Relaxed structures from a DFT study of an adlayer of SiH on Co/Si-terminated CoSi(100)

They can include metastable forms and reference structures, such as a clean host or a free molecule. Learned potentials proposed many of the starting structures, and made any amorphous part.

A slab (Co48H6Si54), relaxed in rev-vdW-DF2 with the first 48 atoms held:
108
Lattice="12.4992 0 0 -3.1248 9.3744 0 0 0 25" pbc="T T F"
Co 0 2.219 6
Co 6.25 2.219 6
Co 3.125 5.344 6
Co 9.374 5.344 6
Co 0 8.469 6
Co 6.25 8.469 6
Si 0.983 0 6.055
Si 7.232 0 6.055
Si 4.107 3.125 6.055
Si 10.357 3.125 6.055
Si 0.983 6.25 6.055
Si 7.232 6.25 6.055
Si 4.687 0.58 6.874
Si 10.937 0.58 6.874
Co 2.468 1.562 6.929
Co 8.718 1.562 6.929
Si 1.562 3.704 6.874
Si 7.812 3.704 6.874
Co -0.657 4.687 6.929
Co 5.593 4.687 6.929
Si -1.562 6.829 6.874
Si 4.687 6.829 6.874
Co 2.468 7.812 6.929
Co 8.718 7.812 6.929
Co 4.687 2.468 8.21
Co 10.937 2.468 8.21
Co 1.562 5.593 8.21
Co 7.812 5.593 8.21
Co -1.562 8.718 8.21
Co 4.687 8.718 8.21
Si 0.58 1.562 8.264
Si 6.829 1.562 8.264
Si 3.704 4.687 8.264
Si 9.954 4.687 8.264
Si 0.58 7.812 8.264
Si 6.829 7.812 8.264
Co 5.344 0 9.139
Co 11.594 0 9.139
Si 3.125 0.983 9.084
Si 9.374 0.983 9.084
Co 2.219 3.125 9.139
Co 8.469 3.125 9.139
Si 0 4.107 9.084
Si 6.25 4.107 9.084
Co -0.906 6.25 9.139
Co 5.344 6.25 9.139
Si 3.125 7.232 9.084
Si 9.374 7.232 9.084
Co 0.006 2.224 10.409
Co 6.261 2.218 10.44
Co 3.118 5.341 10.419
Co 9.383 5.33 10.44
Co 0.01 8.473 10.437
Co 6.235 8.454 10.406
Si 0.98 0.012 10.502
Si 7.22 0.006 10.503
Si 4.114 3.12 10.486
Si 10.354 3.121 10.502
Si 7.245 6.224 10.483
Si 0.974 6.266 10.485
Si 4.683 0.577 11.312
Si 10.94 0.581 11.268
Co 8.734 1.518 11.336
Co 2.459 1.573 11.339
Si 1.56 3.691 11.295
Si 7.836 3.686 11.316
Co -0.626 4.659 11.315
Co 5.632 4.683 11.342
Si -1.554 6.809 11.314
Si 4.68 6.831 11.293
Co 2.483 7.797 11.326
Co 8.765 7.767 11.296
Co 10.981 2.455 12.609
Si 3.755 4.733 12.627
Si 6.872 7.83 12.592
Co -1.55 8.73 12.621
Co 4.737 2.478 12.653
Co 1.592 5.589 12.652
Co 7.864 5.602 12.687
Co 4.712 8.671 12.697
Si 0.575 7.827 12.843
Si 6.882 1.518 12.855
Si 0.628 1.554 12.93
Si 9.997 4.652 12.876
Co 8.458 3.064 13.43
Co -0.905 6.173 13.424
Co 8.464 9.284 13.384
Co 2.162 9.357 13.442
Si 3.139 0.926 13.476
Co 2.269 3.185 13.539
Si 0.02 4.01 13.459
Si 6.333 3.971 13.505
Si 3.047 7.214 13.542
Si 9.471 0.958 13.582
Co 5.364 6.27 13.614
Si 9.47 7.187 13.559
Si 4.162 2.963 14.861
Si 2.047 5.07 14.884
Si 7.34 6.204 14.867
Si 5.291 8.233 14.892
Si 7.648 8.582 15.315
Si 4.404 5.301 15.402
H 4.403 2.016 16.007
H 1.04 5.274 15.987
H 7.446 5.253 16.035
H 4.329 8.321 16.049
H 8.001 8.991 16.718
H 4.759 5.618 16.832

A slab (Co48H6Si54), relaxed in rev-vdW-DF2 with the first 48 atoms held:
108
Lattice="12.4992 0 0 -3.1248 9.3744 0 0 0 25" pbc="T T F"
Co 0 2.219 6
Co 6.25 2.219 6
Co 3.125 5.344 6
Co 9.374 5.344 6
Co 0 8.469 6
Co 6.25 8.469 6
Si 0.983 0 6.055
Si 7.232 0 6.055
Si 4.107 3.125 6.055
Si 10.357 3.125 6.055
Si 0.983 6.25 6.055
Si 7.232 6.25 6.055
Si 4.687 0.58 6.874
Si 10.937 0.58 6.874
Co 2.468 1.562 6.929
Co 8.718 1.562 6.929
Si 1.562 3.704 6.874
Si 7.812 3.704 6.874
Co -0.657 4.687 6.929
Co 5.593 4.687 6.929
Si -1.562 6.829 6.874
Si 4.687 6.829 6.874
Co 2.468 7.812 6.929
Co 8.718 7.812 6.929
Co 4.687 2.468 8.21
Co 10.937 2.468 8.21
Co 1.562 5.593 8.21
Co 7.812 5.593 8.21
Co -1.562 8.718 8.21
Co 4.687 8.718 8.21
Si 0.58 1.562 8.264
Si 6.829 1.562 8.264
Si 3.704 4.687 8.264
Si 9.954 4.687 8.264
Si 0.58 7.812 8.264
Si 6.829 7.812 8.264
Co 5.344 0 9.139
Co 11.594 0 9.139
Si 3.125 0.983 9.084
Si 9.374 0.983 9.084
Co 2.219 3.125 9.139
Co 8.469 3.125 9.139
Si 0 4.107 9.084
Si 6.25 4.107 9.084
Co -0.906 6.25 9.139
Co 5.344 6.25 9.139
Si 3.125 7.232 9.084
Si 9.374 7.232 9.084
Co 0.004 2.216 10.42
Co 6.265 2.235 10.431
Co 3.127 5.342 10.41
Co 9.382 5.327 10.415
Co 0.006 8.477 10.425
Co 6.257 8.46 10.423
Si 0.975 0.01 10.493
Si 7.235 0.012 10.501
Si 4.112 3.138 10.48
Si 10.357 3.108 10.508
Si 7.239 6.232 10.491
Si 0.974 6.256 10.475
Si 10.947 0.537 11.339
Si 4.691 0.589 11.282
Co 8.739 1.522 11.345
Co 2.456 1.575 11.342
Si 1.555 3.678 11.31
Si 7.823 3.693 11.315
Co -0.64 4.651 11.328
Si -1.55 6.787 11.312
Si 4.687 6.843 11.284
Co 2.479 7.814 11.292
Co 8.759 7.758 11.302
Co 5.611 4.696 11.367
Co 10.983 2.441 12.617
Co 4.758 2.469 12.606
Co 1.604 5.589 12.584
Co 7.873 5.6 12.625
Co -1.561 8.706 12.59
Si 3.717 4.725 12.673
Si 6.903 7.744 12.745
Co 4.731 8.686 12.673
Si 0.564 7.851 12.759
Si 0.618 1.512 12.933
Si 6.874 1.563 12.864
Si 10.007 4.666 12.89
Si 3.128 0.89 13.443
Co 8.435 3.119 13.419
Si 3.076 7.209 13.444
Co 2.159 9.369 13.403
Si 0.066 3.983 13.493
Co -0.791 6.138 13.467
Si 9.513 7.137 13.527
Co 8.512 9.199 13.474
Si 9.373 1.024 13.595
Co 2.303 3.118 13.571
Si 6.324 4.099 13.6
Co 5.256 6.264 13.567
Si 4.287 2.772 14.788
Si 1.007 6.166 14.91
Si 5.262 8.113 14.933
Si 7.337 9.143 15.343
Si 4.769 5.12 15.444
Si 2.423 4.37 15.541
H 1.226 7.423 15.731
H 4.561 1.867 15.955
H 4.193 8.373 15.968
H 10.628 0.482 16.662
H 5.457 5.218 16.777
H 2.23 3.746 16.901

A slab (Co48H6Si54), relaxed in rev-vdW-DF2 with the first 48 atoms held:
108
Lattice="12.4992 0 0 -3.1248 9.3744 0 0 0 25" pbc="T T F"
Co 0 2.219 6
Co 6.25 2.219 6
Co 3.125 5.344 6
Co 9.374 5.344 6
Co 0 8.469 6
Co 6.25 8.469 6
Si 0.983 0 6.055
Si 7.232 0 6.055
Si 4.107 3.125 6.055
Si 10.357 3.125 6.055
Si 0.983 6.25 6.055
Si 7.232 6.25 6.055
Si 4.687 0.58 6.874
Si 10.937 0.58 6.874
Co 2.468 1.562 6.929
Co 8.718 1.562 6.929
Si 1.562 3.704 6.874
Si 7.812 3.704 6.874
Co -0.657 4.687 6.929
Co 5.593 4.687 6.929
Si -1.562 6.829 6.874
Si 4.687 6.829 6.874
Co 2.468 7.812 6.929
Co 8.718 7.812 6.929
Co 4.687 2.468 8.21
Co 10.937 2.468 8.21
Co 1.562 5.593 8.21
Co 7.812 5.593 8.21
Co -1.562 8.718 8.21
Co 4.687 8.718 8.21
Si 0.58 1.562 8.264
Si 6.829 1.562 8.264
Si 3.704 4.687 8.264
Si 9.954 4.687 8.264
Si 0.58 7.812 8.264
Si 6.829 7.812 8.264
Co 5.344 0 9.139
Co 11.594 0 9.139
Si 3.125 0.983 9.084
Si 9.374 0.983 9.084
Co 2.219 3.125 9.139
Co 8.469 3.125 9.139
Si 0 4.107 9.084
Si 6.25 4.107 9.084
Co -0.906 6.25 9.139
Co 5.344 6.25 9.139
Si 3.125 7.232 9.084
Si 9.374 7.232 9.084
Co 0.001 2.23 10.424
Co 6.25 2.202 10.437
Co 3.117 5.339 10.399
Co 9.384 5.336 10.423
Co 0.011 8.478 10.421
Co 6.257 8.472 10.418
Si 0.982 0.02 10.489
Si 4.117 3.085 10.495
Si 10.352 3.125 10.5
Si 7.232 6.247 10.505
Si 0.979 6.258 10.475
Si 4.1 9.373 10.512
Si 10.949 0.547 11.317
Si 4.692 0.557 11.343
Co 8.734 1.513 11.337
Si 1.554 3.715 11.288
Si 7.825 3.664 11.317
Co 5.653 4.632 11.3
Co -0.642 4.69 11.341
Si -1.572 6.822 11.298
Si 4.695 6.837 11.27
Co 2.487 7.781 11.329
Co 8.724 7.784 11.322
Co 2.471 1.576 11.358
Co 10.963 2.462 12.607
Si 3.757 4.7 12.566
Co 7.857 5.582 12.624
Co -1.509 8.736 12.597
Co 4.726 8.707 12.624
Co 4.742 2.441 12.711
Co 1.614 5.599 12.653
Si 0.602 7.759 12.729
Si 0.59 1.629 12.807
Si 6.868 1.482 12.926
Si 9.985 4.648 12.877
Si 6.872 7.797 12.929
Co 8.459 3.036 13.421
Co 5.353 6.149 13.367
Si 9.497 0.908 13.505
Co 2.257 3.187 13.502
Si 0.003 4.058 13.514
Co -0.903 6.197 13.483
Si 9.442 7.127 13.475
Co 2.174 9.219 13.535
Co 8.576 9.278 13.476
Si 3.118 0.939 13.576
Si 6.341 4.043 13.554
Si 3.224 7.164 13.621
Si 4.094 3.153 14.88
Si 2.141 5.026 14.874
Si -2.093 9.179 14.942
Si 4.512 5.52 15.301
Si 1.109 8.753 15.407
Si -0.765 7.287 15.471
H 1.093 1.023 15.833
H 4.215 2.321 16.127
H 1.259 5.133 16.086
H 4.817 5.962 16.706
H -0.954 6.692 16.843
H 1.423 9.367 16.755

A slab (Co48H6Si54), relaxed in rev-vdW-DF2 with the first 48 atoms held:
108
Lattice="12.4992 0 0 -3.1248 9.3744 0 0 0 25" pbc="T T F"
Co 0 2.219 6
Co 6.25 2.219 6
Co 3.125 5.344 6
Co 9.374 5.344 6
Co 0 8.469 6
Co 6.25 8.469 6
Si 0.983 0 6.055
Si 7.232 0 6.055
Si 4.107 3.125 6.055
Si 10.357 3.125 6.055
Si 0.983 6.25 6.055
Si 7.232 6.25 6.055
Si 4.687 0.58 6.874
Si 10.937 0.58 6.874
Co 2.468 1.562 6.929
Co 8.718 1.562 6.929
Si 1.562 3.704 6.874
Si 7.812 3.704 6.874
Co -0.657 4.687 6.929
Co 5.593 4.687 6.929
Si -1.562 6.829 6.874
Si 4.687 6.829 6.874
Co 2.468 7.812 6.929
Co 8.718 7.812 6.929
Co 4.687 2.468 8.21
Co 10.937 2.468 8.21
Co 1.562 5.593 8.21
Co 7.812 5.593 8.21
Co -1.562 8.718 8.21
Co 4.687 8.718 8.21
Si 0.58 1.562 8.264
Si 6.829 1.562 8.264
Si 3.704 4.687 8.264
Si 9.954 4.687 8.264
Si 0.58 7.812 8.264
Si 6.829 7.812 8.264
Co 5.344 0 9.139
Co 11.594 0 9.139
Si 3.125 0.983 9.084
Si 9.374 0.983 9.084
Co 2.219 3.125 9.139
Co 8.469 3.125 9.139
Si 0 4.107 9.084
Si 6.25 4.107 9.084
Co -0.906 6.25 9.139
Co 5.344 6.25 9.139
Si 3.125 7.232 9.084
Si 9.374 7.232 9.084
Co 0.023 2.223 10.397
Co 6.253 2.217 10.433
Si 10.359 3.155 10.447
Co 3.121 5.331 10.415
Co 9.388 5.368 10.448
Co 0.009 8.469 10.424
Co 6.255 8.456 10.414
Si 0.983 0.007 10.516
Si 4.117 3.1 10.494
Si 0.974 6.253 10.496
Si 7.243 6.254 10.511
Si 4.091 9.367 10.487
Si 4.684 0.561 11.322
Si 10.943 0.563 11.264
Co 2.484 1.563 11.343
Co 8.707 1.552 11.286
Si 1.558 3.688 11.309
Si 7.857 3.695 11.32
Co -0.621 4.658 11.329
Co 5.654 4.654 11.328
Si -1.542 6.834 11.315
Si 4.695 6.806 11.294
Co 2.471 7.771 11.328
Co 8.717 7.82 11.416
Co 11.003 2.432 12.485
Si 3.76 4.705 12.612
Co -1.553 8.732 12.639
Co 4.677 8.678 12.593
Co 4.769 2.471 12.692
Co 1.618 5.587 12.667
Co 7.86 5.597 12.693
Si 9.99 4.691 12.824
Si 6.817 7.851 12.755
Si 6.887 1.506 12.86
Si 0.648 1.552 12.874
Si 0.599 7.812 12.863
Si 9.315 0.861 13.382
Co -0.875 6.174 13.41
Co 2.187 9.325 13.437
Si 3.164 0.916 13.503
Co 8.589 3.002 13.486
Co 2.27 3.166 13.528
Si 6.39 3.947 13.486
Si -0.014 3.995 13.547
Co 5.409 6.13 13.512
Co 11.437 0.135 13.597
Si 9.527 7.135 13.602
Si 3.182 7.196 13.579
Si 10.83 2.344 14.8
Si 4.114 3.037 14.905
Si 2.081 5.028 14.879
Si 7.182 6.187 14.945
H 9.192 3.001 15.012
Si 4.419 5.417 15.385
Si 8.294 8.18 15.384
H 1.131 5.22 16.028
H 7.451 5.152 16.007
H 4.285 2.094 16.069
H 8.9 8.361 16.748
H 4.706 5.805 16.811

A slab (Co48H9Si57), relaxed in rev-vdW-DF2 with the first 48 atoms held:
114
Lattice="12.4992 0 0 -3.1248 9.3744 0 0 0 25" pbc="T T F"
Co 0 2.219 6
Co 6.25 2.219 6
Co 3.125 5.344 6
Co 9.374 5.344 6
Co 0 8.469 6
Co 6.25 8.469 6
Si 0.983 0 6.055
Si 7.232 0 6.055
Si 4.107 3.125 6.055
Si 10.357 3.125 6.055
Si 0.983 6.25 6.055
Si 7.232 6.25 6.055
Si 4.687 0.58 6.874
Si 10.937 0.58 6.874
Co 2.468 1.562 6.929
Co 8.718 1.562 6.929
Si 1.562 3.704 6.874
Si 7.812 3.704 6.874
Co -0.657 4.687 6.929
Co 5.593 4.687 6.929
Si -1.562 6.829 6.874
Si 4.687 6.829 6.874
Co 2.468 7.812 6.929
Co 8.718 7.812 6.929
Co 4.687 2.468 8.21
Co 10.937 2.468 8.21
Co 1.562 5.593 8.21
Co 7.812 5.593 8.21
Co -1.562 8.718 8.21
Co 4.687 8.718 8.21
Si 0.58 1.562 8.264
Si 6.829 1.562 8.264
Si 3.704 4.687 8.264
Si 9.954 4.687 8.264
Si 0.58 7.812 8.264
Si 6.829 7.812 8.264
Co 5.344 0 9.139
Co 11.594 0 9.139
Si 3.125 0.983 9.084
Si 9.374 0.983 9.084
Co 2.219 3.125 9.139
Co 8.469 3.125 9.139
Si 0 4.107 9.084
Si 6.25 4.107 9.084
Co -0.906 6.25 9.139
Co 5.344 6.25 9.139
Si 3.125 7.232 9.084
Si 9.374 7.232 9.084
Co -0.001 2.224 10.425
Co 6.244 2.205 10.428
Co 3.116 5.336 10.4
Co 9.39 5.342 10.434
Co -0.001 8.482 10.431
Co 6.261 8.463 10.403
Si 0.98 0.015 10.514
Si 4.108 3.094 10.482
Si 10.351 3.127 10.505
Si 7.25 6.246 10.49
Si 0.976 6.266 10.475
Si 4.102 9.369 10.484
Si 4.687 0.554 11.349
Si 10.935 0.568 11.305
Co 8.721 1.515 11.344
Si 1.544 3.712 11.285
Si 7.842 3.696 11.295
Co -0.646 4.695 11.342
Co 5.644 4.659 11.301
Si -1.545 6.839 11.301
Si 4.703 6.798 11.266
Co 2.475 7.796 11.346
Co 8.748 7.79 11.336
Co 2.463 1.57 11.376
Co 10.942 2.455 12.621
Si 3.748 4.702 12.568
Co 1.607 5.602 12.644
Co 4.737 8.627 12.583
Si 6.821 1.574 12.744
Co 4.679 2.451 12.683
Co 7.867 5.603 12.684
Si 6.845 7.857 12.716
Co -1.505 8.762 12.683
Si 0.576 1.635 12.822
Si 0.623 7.791 12.765
Si 10.007 4.622 12.917
Co 8.408 3.074 13.4
Co 2.234 3.209 13.514
Si 6.295 3.969 13.462
Si -0.022 4.053 13.511
Co -0.886 6.211 13.494
Co 5.392 6.159 13.495
Si 9.476 7.062 13.458
Co 8.499 9.287 13.495
Si 3.115 0.996 13.629
Si 9.434 0.969 13.618
Si 3.203 7.108 13.563
Co 2.337 9.237 13.583
Si 7.45 0.063 14.709
Si 4.075 3.195 14.892
Si 2.035 5.041 14.867
Si 7.232 6.134 14.886
Si -2.171 9.245 14.982
Si 4.382 5.548 15.376
Si 8.005 8.286 15.394
Si 1.041 8.936 15.389
Si -0.783 7.37 15.453
H 1.1 1.091 15.85
H 7.436 5.131 15.995
H 4.219 2.326 16.114
H 1.172 5.186 16.087
H 4.618 8.813 16.052
H 4.583 0.044 16.759
H 4.632 5.95 16.802
H -0.952 6.771 16.83
H 7.878 8.722 16.833

A slab (Co48H9Si57), relaxed in rev-vdW-DF2 with the first 48 atoms held:
114
Lattice="12.4992 0 0 -3.1248 9.3744 0 0 0 25" pbc="T T F"
Co 0 2.219 6
Co 6.25 2.219 6
Co 3.125 5.344 6
Co 9.374 5.344 6
Co 0 8.469 6
Co 6.25 8.469 6
Si 0.983 0 6.055
Si 7.232 0 6.055
Si 4.107 3.125 6.055
Si 10.357 3.125 6.055
Si 0.983 6.25 6.055
Si 7.232 6.25 6.055
Si 4.687 0.58 6.874
Si 10.937 0.58 6.874
Co 2.468 1.562 6.929
Co 8.718 1.562 6.929
Si 1.562 3.704 6.874
Si 7.812 3.704 6.874
Co -0.657 4.687 6.929
Co 5.593 4.687 6.929
Si -1.562 6.829 6.874
Si 4.687 6.829 6.874
Co 2.468 7.812 6.929
Co 8.718 7.812 6.929
Co 4.687 2.468 8.21
Co 10.937 2.468 8.21
Co 1.562 5.593 8.21
Co 7.812 5.593 8.21
Co -1.562 8.718 8.21
Co 4.687 8.718 8.21
Si 0.58 1.562 8.264
Si 6.829 1.562 8.264
Si 3.704 4.687 8.264
Si 9.954 4.687 8.264
Si 0.58 7.812 8.264
Si 6.829 7.812 8.264
Co 5.344 0 9.139
Co 11.594 0 9.139
Si 3.125 0.983 9.084
Si 9.374 0.983 9.084
Co 2.219 3.125 9.139
Co 8.469 3.125 9.139
Si 0 4.107 9.084
Si 6.25 4.107 9.084
Co -0.906 6.25 9.139
Co 5.344 6.25 9.139
Si 3.125 7.232 9.084
Si 9.374 7.232 9.084
Co 0.005 2.215 10.44
Co 6.242 2.209 10.423
Co 3.13 5.34 10.44
Co 9.367 5.334 10.423
Co -0.008 8.459 10.423
Co 6.255 8.465 10.44
Si 0.974 0.006 10.492
Si 4.098 3.131 10.492
Si 10.363 3.122 10.48
Si 0.989 6.246 10.48
Si 7.223 6.255 10.492
Si 4.114 9.371 10.48
Si 4.684 0.577 11.29
Si 10.947 0.572 11.294
Co 2.489 1.535 11.322
Co 8.743 1.561 11.338
Si 1.573 3.697 11.295
Si 7.808 3.702 11.29
Co -0.632 4.686 11.338
Co 5.614 4.66 11.322
Si -1.566 6.827 11.291
Si 4.697 6.822 11.294
Co 2.493 7.811 11.338
Co 8.739 7.785 11.322
Si 6.874 1.612 12.638
Si 9.999 4.737 12.638
Si 0.624 7.862 12.638
Co 4.697 2.413 12.682
Co 10.953 2.48 12.666
Co 7.822 5.538 12.682
Co 1.579 5.605 12.666
Co -1.552 8.662 12.683
Co 4.703 8.73 12.666
Si 0.598 1.54 12.822
Si 3.723 4.665 12.822
Si 6.848 7.79 12.822
Co 2.171 3.096 13.414
Co 5.295 6.221 13.413
Co 8.42 9.346 13.413
Si 9.434 0.855 13.488
Si 0.06 3.979 13.488
Si 3.185 7.104 13.488
Co 5.372 0.037 13.632
Si 3.04 0.965 13.55
Co 8.496 3.162 13.632
Si 6.165 4.09 13.55
Co -0.878 6.287 13.632
Si 9.289 7.215 13.55
Si 5.236 2.034 14.898
Si 10.491 2.995 14.864
Si 8.361 5.159 14.899
Si 1.117 6.12 14.864
Si -1.014 8.283 14.899
Si 4.242 9.245 14.864
Si 7.579 2.189 15.43
Si 10.704 5.313 15.43
Si 1.329 8.439 15.43
H 10.641 1.994 15.982
H 4.219 2.148 16.008
H 1.269 5.119 15.982
H 7.344 5.272 16.009
H 4.393 8.244 15.982
H -2.031 8.396 16.009
H 7.94 2.494 16.86
H -1.434 5.617 16.861
H 1.69 8.743 16.861

A slab (Co48H9Si57), relaxed in rev-vdW-DF2 with the first 48 atoms held:
114
Lattice="12.4992 0 0 -3.1248 9.3744 0 0 0 25" pbc="T T F"
Co 0 2.219 6
Co 6.25 2.219 6
Co 3.125 5.344 6
Co 9.374 5.344 6
Co 0 8.469 6
Co 6.25 8.469 6
Si 0.983 0 6.055
Si 7.232 0 6.055
Si 4.107 3.125 6.055
Si 10.357 3.125 6.055
Si 0.983 6.25 6.055
Si 7.232 6.25 6.055
Si 4.687 0.58 6.874
Si 10.937 0.58 6.874
Co 2.468 1.562 6.929
Co 8.718 1.562 6.929
Si 1.562 3.704 6.874
Si 7.812 3.704 6.874
Co -0.657 4.687 6.929
Co 5.593 4.687 6.929
Si -1.562 6.829 6.874
Si 4.687 6.829 6.874
Co 2.468 7.812 6.929
Co 8.718 7.812 6.929
Co 4.687 2.468 8.21
Co 10.937 2.468 8.21
Co 1.562 5.593 8.21
Co 7.812 5.593 8.21
Co -1.562 8.718 8.21
Co 4.687 8.718 8.21
Si 0.58 1.562 8.264
Si 6.829 1.562 8.264
Si 3.704 4.687 8.264
Si 9.954 4.687 8.264
Si 0.58 7.812 8.264
Si 6.829 7.812 8.264
Co 5.344 0 9.139
Co 11.594 0 9.139
Si 3.125 0.983 9.084
Si 9.374 0.983 9.084
Co 2.219 3.125 9.139
Co 8.469 3.125 9.139
Si 0 4.107 9.084
Si 6.25 4.107 9.084
Co -0.906 6.25 9.139
Co 5.344 6.25 9.139
Si 3.125 7.232 9.084
Si 9.374 7.232 9.084
Co 0.007 2.22 10.429
Co 6.248 2.193 10.436
Co 3.116 5.342 10.396
Co 9.361 5.34 10.396
Co 0.006 8.463 10.43
Co 6.251 8.492 10.427
Si 0.986 0.014 10.505
Si 7.232 0.006 10.529
Si 4.12 3.078 10.482
Si 10.356 3.098 10.512
Si 0.974 6.255 10.482
Si 7.218 6.272 10.469
Si 10.953 0.551 11.325
Si 1.57 3.701 11.27
Si 7.805 3.674 11.305
Co 5.629 4.646 11.279
Si -1.564 6.829 11.292
Si 4.692 6.857 11.264
Co 8.728 7.798 11.303
Si 4.685 0.535 11.359
Co 8.747 1.543 11.414
Co 2.492 1.554 11.361
Co -0.65 4.682 11.356
Co 2.472 7.785 11.354
Si 3.757 4.682 12.551
Si 9.862 4.771 12.61
Co 7.77 5.606 12.564
Co -1.507 8.695 12.638
Co 4.755 2.435 12.698
Co 11.001 2.429 12.663
Co 1.591 5.568 12.666
Co 4.751 8.723 12.703
Si 0.631 1.58 12.818
Si 6.866 1.579 12.78
Si 0.585 7.706 12.809
Si 6.879 7.785 12.924
Co 5.326 6.16 13.364
Co 2.288 3.171 13.491
Si 0.083 3.99 13.48
Si 3.204 7.07 13.513
Si 9.358 7.126 13.475
Co 8.584 9.257 13.476
Si 3.116 0.948 13.61
Co 8.509 3.14 13.566
Si 6.302 4.09 13.595
Co -1.023 6.118 13.571
Co 2.27 9.178 13.581
Si 9.568 0.842 13.66
Si 10.505 3.764 14.66
Si 4.141 3.128 14.867
Si 2.183 4.987 14.897
Si -2.251 9.168 15.02
Si 4.052 9.25 14.965
Si 4.539 5.486 15.31
Si 8.193 1.912 15.398
Si 0.996 8.904 15.396
Si -0.81 7.348 15.48
H 1.085 1.018 15.883
H 4.271 2.287 16.106
H 10.785 3.514 16.117
H 1.277 5.086 16.094
H 4.339 8.246 16.052
H 4.906 5.813 16.729
H 4.459 0.085 16.76
H 8.7 2.109 16.802
H -0.924 6.709 16.845

A slab (Co48H9Si57), relaxed in rev-vdW-DF2 with the first 48 atoms held:
114
Lattice="12.4992 0 0 -3.1248 9.3744 0 0 0 25" pbc="T T F"
Co 0 2.219 6
Co 6.25 2.219 6
Co 3.125 5.344 6
Co 9.374 5.344 6
Co 0 8.469 6
Co 6.25 8.469 6
Si 0.983 0 6.055
Si 7.232 0 6.055
Si 4.107 3.125 6.055
Si 10.357 3.125 6.055
Si 0.983 6.25 6.055
Si 7.232 6.25 6.055
Si 4.687 0.58 6.874
Si 10.937 0.58 6.874
Co 2.468 1.562 6.929
Co 8.718 1.562 6.929
Si 1.562 3.704 6.874
Si 7.812 3.704 6.874
Co -0.657 4.687 6.929
Co 5.593 4.687 6.929
Si -1.562 6.829 6.874
Si 4.687 6.829 6.874
Co 2.468 7.812 6.929
Co 8.718 7.812 6.929
Co 4.687 2.468 8.21
Co 10.937 2.468 8.21
Co 1.562 5.593 8.21
Co 7.812 5.593 8.21
Co -1.562 8.718 8.21
Co 4.687 8.718 8.21
Si 0.58 1.562 8.264
Si 6.829 1.562 8.264
Si 3.704 4.687 8.264
Si 9.954 4.687 8.264
Si 0.58 7.812 8.264
Si 6.829 7.812 8.264
Co 5.344 0 9.139
Co 11.594 0 9.139
Si 3.125 0.983 9.084
Si 9.374 0.983 9.084
Co 2.219 3.125 9.139
Co 8.469 3.125 9.139
Si 0 4.107 9.084
Si 6.25 4.107 9.084
Co -0.906 6.25 9.139
Co 5.344 6.25 9.139
Si 3.125 7.232 9.084
Si 9.374 7.232 9.084
Co 0.005 2.222 10.423
Co 6.243 2.191 10.426
Co 9.395 5.341 10.411
Co 3.117 5.35 10.405
Co 0.002 8.474 10.424
Co 6.239 8.481 10.423
Si 0.982 0.014 10.497
Si 7.224 0.001 10.502
Si 4.111 3.096 10.487
Si 10.354 3.128 10.508
Si 7.241 6.239 10.49
Si 0.976 6.261 10.474
Si 4.672 0.552 11.347
Si 10.971 0.567 11.311
Si 1.551 3.706 11.288
Si 7.825 3.667 11.275
Co -0.64 4.687 11.342
Co 5.634 4.665 11.302
Si -1.563 6.816 11.297
Si 4.702 6.843 11.29
Co 2.476 7.796 11.347
Co 8.719 7.774 11.335
Co 8.749 1.524 11.363
Co 2.462 1.569 11.371
Co 10.953 2.447 12.623
Si 3.758 4.701 12.565
Co 7.896 5.517 12.61
Co 1.607 5.592 12.644
Co -1.521 8.733 12.621
Si 6.824 1.547 12.734
Co 4.712 2.443 12.694
Si 6.809 7.937 12.722
Co 4.686 8.737 12.69
Si 0.571 1.611 12.827
Si 0.598 7.769 12.759
Si 10.008 4.607 12.927
Co 8.399 3.041 13.463
Co 2.249 3.207 13.516
Si -0.006 4.045 13.516
Si 6.306 4.009 13.518
Co -0.901 6.187 13.485
Co 5.414 6.212 13.473
Si 3.186 7.098 13.539
Si 9.471 7.082 13.467
Co 8.557 9.224 13.513
Si 3.095 0.971 13.611
Co 2.249 9.208 13.592
Si 9.521 0.923 13.656
Si 7.354 6.502 14.629
Si 4.118 3.163 14.876
Si 2.108 5.04 14.877
Si -2.116 9.219 14.982
Si 4.042 9.313 14.989
Si 8.181 1.981 15.389
Si 4.473 5.501 15.351
Si 0.958 8.904 15.397
Si -0.811 7.294 15.461
H 1.114 1.042 15.896
H 4.235 2.307 16.106
H 1.225 5.185 16.084
H 7.677 6.181 16.062
H 4.321 8.283 16.055
H 4.382 0.108 16.762
H 8.72 2.24 16.773
H 4.813 5.825 16.777
H -0.957 6.704 16.843
